Relaxed structures from a DFT study of Ga on As's site at the perfect screw dislocation in GaAs (F-43m)

They can include metastable forms and reference structures, such as a clean host or a free molecule. Learned potentials proposed many of the starting structures, and made any amorphous part.

The defect in the dipole's cell (As287Ga289, charge -1, net moment 1 μB), relaxed in r2SCAN:
576
Lattice="21.2493 -19.6576 2.0034 20.655 19.6576 -2.0062 0 0 16.0337" pbc="T T T"
Ga 30.107 10.236 -0.969
As 27.778 9.463 -0.754
Ga 13.841 6.889 -0.679
As 13.844 9.341 -0.749
As 25.473 6.176 -0.564
Ga 16.156 10.179 -0.597
Ga 23.126 10.259 -0.568
As 16.152 12.633 -0.563
Ga 25.429 13.559 -0.592
As 18.514 6.122 -0.506
Ga 20.826 6.963 -0.489
As 20.812 9.419 -0.53
As 23.114 12.717 -0.506
Ga 18.459 13.476 -0.472
Ga 18.545 3.67 -0.363
As 18.434 15.93 -0.325
Ga 20.732 16.783 -0.294
Ga 40.712 0.399 0.027
As 20.653 19.233 -0.03
Ga 5.784 0.484 0.113
As 25.705 -3.658 0.378
Ga 14.123 -2.953 0.38
Ga 28.026 -2.814 0.443
Ga 30.095 0.541 0.406
As 5.685 2.923 0.385
Ga 35.989 3.644 0.453
Ga 8.002 3.696 0.618
As 11.853 -3.879 0.693
As 33.685 2.822 0.664
As 8.009 6.161 0.731
As 30.406 -6.946 0.827
Ga 11.81 -6.295 0.774
Ga 31.291 6.961 0.911
As 10.338 9.4 0.978
As 31.291 9.42 0.987
As 9.459 -6.965 1.122
Ga 10.33 6.941 1.06
Ga 32.718 -6.143 1.202
As 28.947 6.251 1.219
Ga 12.671 10.169 1.212
As 32.693 -3.675 1.272
As 12.729 2.784 1.328
Ga 28.967 3.822 1.291
Ga 26.617 10.281 1.291
As 15.02 6.089 1.372
Ga 24.309 6.995 1.446
As 17.326 9.377 1.424
As 24.299 9.452 1.42
As 26.615 12.743 1.364
Ga 14.978 13.456 1.426
Ga 7.038 -2.766 1.528
Ga 15.034 3.632 1.518
As 21.996 6.154 1.523
Ga 17.335 6.921 1.474
Ga 19.639 10.217 1.475
As 19.625 12.671 1.526
Ga 21.934 13.514 1.523
As 4.737 -3.638 1.586
Ga 35.008 -2.908 1.577
As 26.676 2.898 1.574
As 10.711 -0.566 1.659
As 19.716 2.85 1.677
Ga 22.021 3.697 1.661
As 21.897 15.967 1.681
As 34.884 -0.453 1.905
Ga 12.946 0.37 1.916
Ga 26.639 0.424 1.881
As 17.507 -0.453 2.019
As 24.36 -0.398 1.975
Ga 2.275 0.438 2.005
Ga 19.801 0.402 1.963
Ga 37.207 0.377 2.018
As 6.955 -0.331 2.096
As 20 -16.808 2.298
Ga 22.302 -15.955 2.31
As 22.201 -3.69 2.282
Ga 17.573 -2.903 2.271
Ga 24.506 -2.839 2.316
As 22.281 -13.5 2.446
As 19.925 -6.983 2.44
Ga 22.236 -6.142 2.441
As 15.271 -3.749 2.401
As 37.171 2.821 2.401
Ga 4.53 3.731 2.406
Ga 17.632 -12.728 2.497
Ga 24.593 -12.662 2.516
As 17.625 -10.273 2.546
As 24.593 -10.204 2.544
Ga 19.937 -9.438 2.492
Ga 15.28 -6.202 2.539
As 15.32 -13.554 2.602
As 26.913 -6.904 2.598
As 29.272 -3.624 2.597
Ga 10.61 -2.911 2.613
Ga 26.907 -9.358 2.674
As 9.175 3.013 2.72
Ga 12.966 -9.472 2.764
As 12.969 -7.022 2.775
Ga 29.246 -6.092 2.772
Ga 32.485 3.678 2.77
As 32.475 6.136 2.858
Ga 30.032 0.629 2.965
Ga 30.112 10.254 3.044
Ga 9.074 0.608 3.067
As 11.525 6.107 3.133
As 33.924 -7.043 3.198
Ga 8.288 -6.097 3.19
Ga 11.525 3.641 3.227
Ga 31.58 -2.921 3.339
As 30.136 3.037 3.273
Ga 13.845 6.913 3.335
Ga 27.783 7.015 3.274
As 13.836 9.371 3.266
As 27.783 9.471 3.27
As 8.313 -3.626 3.363
As 25.471 6.184 3.445
Ga 16.154 10.19 3.409
Ga 23.124 10.252 3.441
As 16.145 12.646 3.444
Ga 25.425 13.55 3.409
As 18.508 6.111 3.501
Ga 20.821 6.955 3.517
As 20.81 9.411 3.477
As 23.113 12.708 3.5
Ga 18.455 13.484 3.537
As 36.214 -3.745 3.558
Ga 3.541 -2.833 3.65
As 16.222 2.808 3.582
Ga 18.534 3.655 3.646
Ga 25.498 3.726 3.561
Ga 38.515 -2.903 3.698
As 23.19 2.887 3.684
As 18.425 15.938 3.686
Ga 20.724 16.79 3.72
As 27.91 -0.332 3.89
As 38.455 -0.451 3.955
As 3.383 -0.394 3.991
As 20.964 -0.424 3.989
Ga 16.268 0.371 3.963
Ga 23.244 0.437 3.958
Ga 40.744 0.402 4.007
As 20.638 19.239 3.998
As 13.939 -0.481 4.067
Ga 5.65 0.44 4.076
Ga 33.908 0.371 4.059
As 23.477 -16.771 4.289
Ga 18.824 -15.997 4.337
As 18.739 -3.725 4.289
Ga 21.04 -2.872 4.257
As 31.677 -0.575 4.321
Ga 18.763 -6.178 4.438
As 25.698 -3.637 4.384
Ga 14.078 -2.925 4.387
Ga 28.007 -2.77 4.441
As 5.707 2.908 4.394
As 18.802 -13.539 4.479
As 25.76 -13.473 4.526
Ga 21.113 -12.696 4.46
As 21.106 -10.239 4.498
Ga 23.421 -9.398 4.532
As 16.454 -7.016 4.529
As 23.414 -6.94 4.47
Ga 35.981 3.634 4.468
Ga 16.459 -9.469 4.567
Ga 25.73 -6.096 4.557
Ga 14.148 -12.748 4.653
Ga 28.074 -12.653 4.696
As 14.147 -10.298 4.719
As 28.077 -10.201 4.701
As 11.744 -3.658 4.679
As 33.679 2.789 4.66
Ga 7.996 3.834 4.678
As 30.414 -6.968 4.843
Ga 11.758 -6.143 4.776
As 7.987 6.255 4.754
Ga 30.405 -9.421 4.929
Ga 31.279 6.956 4.922
As 10.34 9.411 4.988
As 31.286 9.415 4.995
As 9.45 -6.94 5.139
Ga 10.335 6.955 5.066
Ga 32.768 -6.297 5.193
As 28.956 6.183 5.244
Ga 12.668 10.181 5.249
As 32.806 -3.882 5.274
Ga 26.604 10.292 5.3
As 12.722 2.733 5.367
Ga 28.954 3.721 5.354
As 15.017 6.067 5.377
As 17.326 9.373 5.427
As 24.294 9.448 5.43
As 26.599 12.744 5.377
Ga 14.982 13.445 5.448
Ga 7.057 -2.808 5.503
Ga 15.033 3.605 5.535
As 21.99 6.155 5.531
Ga 17.332 6.914 5.482
Ga 24.302 6.989 5.458
Ga 19.64 10.215 5.481
As 19.629 12.672 5.53
Ga 21.94 13.518 5.529
As 4.743 -3.654 5.586
Ga 35.074 -2.955 5.587
As 26.643 2.923 5.586
Ga 9.038 0.555 5.673
As 19.714 2.85 5.683
Ga 22.019 3.7 5.667
As 21.908 15.974 5.684
As 35.135 -0.506 5.944
Ga 19.785 0.4 5.941
Ga 26.728 0.478 5.858
As 17.501 -0.46 5.967
As 6.829 -0.388 6.027
As 24.426 -0.381 5.981
Ga 37.376 0.373 6.026
Ga 12.853 0.329 6.131
Ga 2.275 0.438 6.053
As 20.008 -16.808 6.303
Ga 22.307 -15.96 6.314
As 22.21 -3.683 6.297
Ga 17.562 -2.908 6.265
Ga 24.515 -2.824 6.333
As 15.262 -3.758 6.383
As 37.193 2.81 6.4
Ga 4.528 3.729 6.389
As 22.287 -13.504 6.453
Ga 17.629 -12.733 6.508
Ga 24.597 -12.662 6.526
Ga 19.937 -9.437 6.503
As 19.928 -6.981 6.453
Ga 15.277 -6.211 6.534
Ga 22.24 -6.138 6.452
As 15.316 -13.563 6.62
As 17.624 -10.275 6.559
As 24.59 -10.208 6.552
As 26.902 -6.929 6.601
As 29.228 -3.655 6.582
Ga 12.96 -9.475 6.74
Ga 26.909 -9.385 6.677
As 12.959 -7.02 6.723
As 9.169 2.869 6.652
Ga 29.225 -6.111 6.773
Ga 10.609 -3.012 6.827
Ga 32.432 3.639 6.795
As 31.646 -0.591 6.907
As 32.458 6.107 6.86
As 10.697 -0.587 7.083
As 11.509 6.099 7.136
Ga 30.105 10.241 7.053
Ga 8.266 -6.104 7.212
Ga 31.569 -3.018 7.163
Ga 11.48 3.639 7.202
As 33.915 -7.028 7.263
As 30.117 2.878 7.322
Ga 13.843 6.884 7.337
Ga 27.771 7.029 7.256
As 13.846 9.334 7.266
As 27.774 9.475 7.267
As 8.27 -3.647 7.404
Ga 16.157 10.176 7.419
Ga 25.428 13.559 7.427
As 18.515 6.122 7.512
As 25.467 6.181 7.455
Ga 20.826 6.962 7.53
As 20.813 9.418 7.488
Ga 23.126 10.259 7.45
As 16.153 12.63 7.455
As 23.114 12.717 7.512
Ga 18.46 13.474 7.545
As 36.216 -3.763 7.602
As 16.246 2.815 7.6
Ga 25.489 3.724 7.6
Ga 38.511 -2.91 7.721
Ga 3.556 -2.826 7.653
As 23.18 2.887 7.693
Ga 18.546 3.669 7.656
As 18.432 15.928 7.697
Ga 20.73 16.782 7.725
As 27.773 -0.396 7.942
Ga 33.799 0.316 7.872
Ga 23.227 0.435 7.94
As 38.454 -0.463 8.023
As 3.48 -0.382 8.009
As 20.932 -0.42 7.988
Ga 16.432 0.38 7.969
Ga 40.73 0.399 8.045
As 20.651 19.231 7.996
As 14.189 -0.503 8.056
Ga 5.784 0.483 8.131
As 23.472 -16.768 8.303
Ga 18.834 -15.991 8.345
As 18.722 -3.721 8.295
Ga 21.025 -2.87 8.261
Ga 29.976 0.563 8.293
Ga 18.751 -6.176 8.445
As 25.697 -3.659 8.394
Ga 14.123 -2.952 8.398
As 5.685 2.922 8.402
As 18.807 -13.538 8.486
As 25.763 -13.473 8.539
Ga 21.116 -12.697 8.465
As 21.107 -10.243 8.506
Ga 23.42 -9.403 8.541
As 16.439 -7.014 8.538
As 23.41 -6.949 8.48
Ga 28.014 -2.815 8.482
Ga 35.971 3.602 8.46
Ga 16.445 -9.471 8.577
Ga 25.726 -6.111 8.566
As 33.666 2.729 8.636
Ga 8.001 3.695 8.635
Ga 14.128 -12.747 8.662
Ga 28.071 -12.632 8.74
As 14.123 -10.282 8.726
As 28.077 -10.184 8.727
As 11.853 -3.878 8.711
As 8.008 6.159 8.747
As 30.405 -6.951 8.847
Ga 11.81 -6.293 8.793
Ga 30.411 -9.412 8.942
Ga 31.288 6.954 8.931
As 10.336 9.395 8.995
As 31.291 9.415 9.005
As 9.458 -6.961 9.141
Ga 10.329 6.937 9.076
Ga 32.715 -6.15 9.21
As 28.941 6.256 9.234
Ga 12.669 10.166 9.221
As 32.696 -3.674 9.302
As 12.729 2.784 9.346
Ga 28.959 3.831 9.309
Ga 26.616 10.283 9.314
As 15.02 6.088 9.39
As 17.325 9.377 9.442
As 24.297 9.454 9.44
As 26.615 12.745 9.384
Ga 14.975 13.448 9.443
Ga 7.037 -2.765 9.547
Ga 15.034 3.632 9.536
As 21.995 6.154 9.543
Ga 17.335 6.921 9.492
Ga 24.307 6.996 9.468
Ga 19.638 10.216 9.493
As 19.623 12.671 9.545
Ga 21.932 13.513 9.541
As 4.737 -3.639 9.604
Ga 35.027 -2.93 9.595
As 26.669 2.9 9.59
As 10.711 -0.565 9.677
As 19.717 2.85 9.697
Ga 22.021 3.697 9.684
As 21.895 15.966 9.7
As 34.899 -0.489 9.926
Ga 12.947 0.37 9.934
Ga 26.615 0.426 9.908
As 17.508 -0.453 10.04
As 24.342 -0.399 9.993
Ga 2.273 0.436 10.027
Ga 19.802 0.402 9.987
Ga 37.212 0.366 10.025
As 6.954 -0.331 10.114
As 20.004 -16.808 10.316
Ga 22.305 -15.954 10.328
As 22.195 -3.694 10.298
Ga 17.573 -2.904 10.289
Ga 24.498 -2.841 10.334
As 15.27 -3.751 10.419
As 37.16 2.809 10.416
Ga 4.528 3.729 10.424
As 22.282 -13.5 10.463
Ga 17.62 -12.747 10.513
Ga 24.593 -12.663 10.533
Ga 19.93 -9.447 10.508
As 19.92 -6.99 10.456
Ga 22.23 -6.147 10.457
As 15.305 -13.587 10.615
As 17.617 -10.287 10.562
As 24.592 -10.205 10.561
As 26.911 -6.907 10.614
Ga 15.28 -6.204 10.556
As 29.272 -3.627 10.608
Ga 10.611 -2.91 10.63
Ga 26.906 -9.361 10.692
As 9.175 3.013 10.738
Ga 12.965 -9.475 10.781
As 12.969 -7.025 10.793
Ga 29.242 -6.092 10.79
Ga 30.065 0.593 10.849
Ga 32.478 3.631 10.782
As 32.477 6.102 10.862
Ga 9.073 0.609 11.084
Ga 30.112 10.251 11.06
As 33.92 -7.047 11.206
Ga 8.287 -6.095 11.209
Ga 11.524 3.641 11.244
As 11.523 6.107 11.151
As 30.132 2.997 11.258
Ga 27.787 7.007 11.296
As 13.832 9.376 11.282
As 27.785 9.465 11.289
As 8.313 -3.624 11.381
Ga 31.576 -2.875 11.356
Ga 13.843 6.917 11.351
Ga 16.151 10.191 11.427
Ga 25.424 13.55 11.428
As 18.507 6.111 11.52
As 25.473 6.183 11.465
Ga 20.82 6.956 11.536
As 20.809 9.412 11.495
Ga 23.122 10.252 11.46
As 16.14 12.645 11.464
As 23.112 12.708 11.518
As 36.205 -3.759 11.589
As 16.222 2.809 11.6
Ga 25.503 3.726 11.582
Ga 18.449 13.484 11.555
Ga 38.502 -2.908 11.718
Ga 3.539 -2.834 11.668
As 23.196 2.885 11.705
Ga 18.534 3.656 11.665
As 18.417 15.939 11.706
Ga 20.717 16.789 11.738
As 27.933 -0.338 11.873
As 38.427 -0.458 11.983
As 3.382 -0.395 12.012
As 20.971 -0.423 12.014
Ga 16.268 0.371 11.982
Ga 23.255 0.435 11.987
Ga 40.722 0.395 12.03
As 20.627 19.237 12.016
As 13.939 -0.481 12.084
Ga 33.853 0.329 12.068
Ga 5.649 0.44 12.095
As 23.475 -16.773 12.308
As 18.74 -3.727 12.307
Ga 21.041 -2.873 12.276
As 31.624 -0.57 12.285
Ga 18.814 -16.004 12.352
As 25.692 -3.643 12.395
Ga 14.079 -2.925 12.404
As 5.707 2.908 12.412
As 18.796 -13.546 12.496
As 25.758 -13.477 12.544
Ga 21.107 -12.701 12.476
As 21.101 -10.244 12.514
Ga 23.416 -9.403 12.548
As 16.453 -7.021 12.545
As 23.407 -6.945 12.485
Ga 18.762 -6.181 12.455
Ga 28 -2.779 12.451
Ga 35.965 3.623 12.488
Ga 16.455 -9.476 12.584
Ga 25.723 -6.102 12.572
Ga 14.143 -12.763 12.667
Ga 28.072 -12.656 12.712
As 14.145 -10.309 12.734
As 28.073 -10.207 12.718
As 11.744 -3.659 12.696
As 33.67 2.765 12.683
Ga 7.995 3.834 12.696
Ga 11.758 -6.144 12.792
As 7.986 6.255 12.771
Ga 30.4 -9.424 12.944
As 30.409 -6.976 12.856
Ga 31.286 6.943 12.929
As 10.338 9.413 13.005
As 31.288 9.405 13.005
Ga 10.333 6.957 13.083
As 9.45 -6.942 13.155
Ga 32.762 -6.295 13.199
As 32.777 -3.896 13.285
As 28.97 6.154 13.255
Ga 12.665 10.189 13.266
Ga 26.606 10.288 13.317
As 12.721 2.734 13.384
Ga 28.978 3.681 13.368
As 15.015 6.071 13.394
As 17.323 9.374 13.445
As 24.294 9.447 13.448
As 26.6 12.741 13.394
Ga 7.057 -2.808 13.52
As 21.991 6.154 13.549
Ga 17.33 6.916 13.499
Ga 24.304 6.989 13.476
Ga 19.638 10.216 13.498
As 19.627 12.673 13.546
Ga 14.973 13.451 13.468
Ga 21.939 13.518 13.545
As 4.743 -3.654 13.604
Ga 35.036 -2.96 13.608
As 26.658 2.914 13.602
Ga 15.031 3.608 13.551
Ga 9.038 0.556 13.69
As 19.717 2.849 13.701
Ga 22.022 3.7 13.685
As 21.907 15.974 13.699
Ga 26.788 0.47 13.873
As 17.503 -0.461 13.985
As 35.048 -0.521 13.999
As 6.83 -0.388 14.044
As 24.467 -0.381 14.003
Ga 19.788 0.399 13.961
Ga 12.851 0.33 14.147
Ga 2.267 0.437 14.07
Ga 37.305 0.354 14.054
As 19.995 -16.814 14.321
Ga 22.297 -15.966 14.331
As 22.215 -3.682 14.314
Ga 17.563 -2.908 14.283
Ga 24.522 -2.825 14.35
As 15.263 -3.759 14.399
As 37.175 2.803 14.423
Ga 4.525 3.728 14.406
As 22.279 -13.511 14.469
Ga 17.624 -12.737 14.526
Ga 24.59 -12.67 14.542
Ga 19.935 -9.439 14.521
As 19.928 -6.982 14.47
Ga 22.241 -6.138 14.469
As 15.312 -13.571 14.637
As 17.622 -10.278 14.576
As 24.58 -10.219 14.568
As 26.887 -6.948 14.614
Ga 15.277 -6.212 14.55
As 29.208 -3.689 14.577
Ga 26.897 -9.398 14.693
As 12.959 -7.023 14.738
As 9.169 2.869 14.669
Ga 12.96 -9.478 14.753
Ga 29.204 -6.127 14.782
Ga 10.608 -3.013 14.843
Ga 31.654 -0.597 14.85
Ga 32.441 3.652 14.825
As 32.463 6.119 14.875
As 10.696 -0.588 15.099
Ga 8.267 -6.105 15.228
Ga 31.528 -2.963 15.159
Ga 11.48 3.641 15.219
As 11.509 6.102 15.153
As 33.908 -7.021 15.278
Ga 27.782 7.013 15.267
As 8.27 -3.648 15.42
As 30.141 2.853 15.353
As 36.202 -3.757 15.62
As 16.245 2.815 15.615
Ga 25.498 3.719 15.614
Ga 38.497 -2.909 15.74
Ga 3.555 -2.825 15.669
As 23.187 2.885 15.708
As 38.43 -0.461 16.039
As 3.48 -0.382 16.023
As 20.945 -0.419 16.003
As 27.861 -0.385 15.974
Ga 16.43 0.38 15.984
Ga 23.247 0.433 15.952
Ga 33.654 0.415 15.975
As 14.188 -0.503 16.071
As 23.468 -16.77 16.319
As 18.726 -3.718 16.311
Ga 21.03 -2.868 16.277
Ga 18.818 -15.999 16.362
As 18.803 -13.542 16.503
Ga 21.112 -12.7 16.481
As 21.106 -10.244 16.523
As 23.411 -6.949 16.497
Ga 18.754 -6.173 16.462
As 25.761 -13.474 16.555
Ga 16.448 -9.467 16.593
Ga 23.419 -9.404 16.558
As 16.441 -7.01 16.554
Ga 25.728 -6.112 16.579
Ga 14.133 -12.739 16.678
As 14.126 -10.276 16.742
As 28.076 -10.184 16.743
Ga 28.07 -12.631 16.758
Ga 30.409 -9.405 16.959
